Relaxed crystal structures

LiNb8O10 (I41/amd), relaxed in r2SCAN:
{"group": "I4_1/amd", "origin": 2, "cell": {"a": 6.058, "c": 25.636}, "sites": [["Li", "4a", 0, 0.75, 0.125], ["Nb", "16h", 0, 0.0045, 0.5761], ["Nb", "16h", 0, 0.0073, 0.2511], ["O", "8c", 0, 0, 0], ["O", "16h", 0, 0.0175, 0.1675], ["O", "16h", 0, 0.021, 0.337]]}

PbNb4O6 (P4/mmm), relaxed in r2SCAN:
{"group": "P4/mmm", "cell": {"a": 4.174, "c": 8.159}, "sites": [["Pb", "1a", 0, 0, 0], ["Nb", "2h", 0.5, 0.5, 0.252], ["Nb", "2e", 0, 0.5, 0.5], ["O", "1c", 0.5, 0.5, 0], ["O", "4i", 0, 0.5, 0.2396], ["O", "1b", 0, 0, 0.5]]}

PtNbO2 (P-6m2), relaxed in r2SCAN:
{"group": "P-6m2", "cell": {"a": 2.896, "c": 6.616}, "sites": [["Pt", "1a", 0, 0, 0], ["Nb", "1d", "1/3", "2/3", 0.5], ["O", "2g", 0, 0, 0.3056]]}

Nb3WO5 (Amm2), relaxed in r2SCAN:
{"group": "Amm2", "cell": {"a": 4.088, "b": 4.196, "c": 12.698}, "sites": [["W", "2b", 0.5, 0, 0.654], ["Nb", "2b", 0.5, 0, 0.3411], ["Nb", "2b", 0.5, 0, -0.0003], ["Nb", "2a", 0, 0, 0.5011], ["O", "2a", 0, 0, 0.0008], ["O", "2b", 0.5, 0, 0.1653], ["O", "2b", 0.5, 0, 0.83], ["O", "2a", 0, 0, 0.6627], ["O", "2a", 0, 0, 0.3381]]}

Pt2Nb3O7 (Pmma), relaxed in r2SCAN:
{"group": "Pmma", "cell": {"a": 3.798, "b": 3.885, "c": 22.341}, "sites": [["Pt", "2e", 0.25, 0, 0.9543], ["Pt", "2f", 0.25, 0.5, 0.0471], ["Nb", "2e", 0.25, 0, 0.1425], ["Nb", "2e", 0.25, 0, 0.7325], ["Nb", "2e", 0.25, 0, 0.5621], ["O", "2e", 0.25, 0, 0.8285], ["O", "2f", 0.25, 0.5, 0.1468], ["O", "2e", 0.25, 0, 0.2413], ["O", "2f", 0.25, 0.5, 0.7332], ["O", "2e", 0.25, 0, 0.6471], ["O", "2e", 0.25, 0, 0.4619], ["O", "2f", 0.25, 0.5, 0.56]]}

HgNbO2 (P-6m2), relaxed in r2SCAN:
{"group": "P-6m2", "cell": {"a": 2.952, "c": 7.87}, "sites": [["Hg", "1a", 0, 0, 0], ["Nb", "1d", "1/3", "2/3", 0.5], ["O", "2g", 0, 0, 0.3468]]}

Tl3Nb4O8 (P-6m2), relaxed in r2SCAN:
{"group": "P-6m2", "cell": {"a": 5.908, "c": 7.394}, "sites": [["Tl", "1a", 0, 0, 0], ["Tl", "1c", "1/3", "2/3", 0], ["Tl", "1e", "2/3", "1/3", 0], ["Nb", "1f", "2/3", "1/3", 0.5], ["Nb", "3k", 0.1674, 0.8326, 0.5], ["O", "2g", 0, 0, 0.3375], ["O", "6n", 0.5, 0.5, 0.3335]]}

Bi2Nb3O6 (P-62m), relaxed in r2SCAN:
{"group": "P-62m", "cell": {"a": 5.129, "c": 7.023}, "sites": [["Bi", "2c", "1/3", "2/3", 0], ["Nb", "3g", 0.3293, 0, 0.5], ["O", "6i", 0.6587, 0, 0.3217]]}
